Relaxed crystal structures

LiCo3Ga4 (Pmmm), relaxed in r2SCAN:
{"group": "Pmmm", "cell": {"a": 2.82, "b": 4.132, "c": 8.326}, "sites": [["Li", "1a", 0, 0, 0], ["Co", "1c", 0, 0, 0.5], ["Co", "2r", 0, 0.5, 0.2418], ["Ga", "1f", 0.5, 0.5, 0], ["Ga", "1h", 0.5, 0.5, 0.5], ["Ga", "2s", 0.5, 0, 0.2604]]}

CrCo3As4 (Pm), relaxed in r2SCAN:
{"group": "Pm", "cell": {"a": 5.184, "b": 3.559, "c": 6.132, "beta": 90.39}, "sites": [["Cr", "1a", 0, 0, 0], ["Co", "1a", 0.4997, 0, 0.0488], ["Co", "1b", 0.4927, 0.5, 0.5064], ["Co", "1b", 0.9951, 0.5, 0.5642], ["As", "1a", 0.2217, 0, 0.3695], ["As", "1a", 0.7124, 0, 0.6845], ["As", "1b", 0.2974, 0.5, 0.8537], ["As", "1b", 0.7666, 0.5, 0.2041]]}

Y2Ti2Co15 (R-3m), relaxed in r2SCAN:
{"group": "R-3m", "cell": {"a": 8.354, "c": 12.286}, "sites": [["Y", "6c", 0, 0, 0.3533], ["Ti", "6c", 0, 0, 0.1047], ["Co", "9d", 0.5, 0, 0.5], ["Co", "18f", 0.2899, 0, 0], ["Co", "18h", 0.1686, 0.8314, 0.1822]]}

Mn3Co3Ga2 (P-4m2), relaxed in r2SCAN:
{"group": "P-4m2", "cell": {"a": 4.058, "c": 5.886}, "sites": [["Mn", "1a", 0, 0, 0], ["Co", "1b", 0.5, 0.5, 0], ["Co", "1c", 0.5, 0.5, 0.5], ["Co", "1d", 0, 0, 0.5], ["Mn", "2g", 0, 0.5, 0.2611], ["Ga", "2g", 0, 0.5, 0.7351]]}
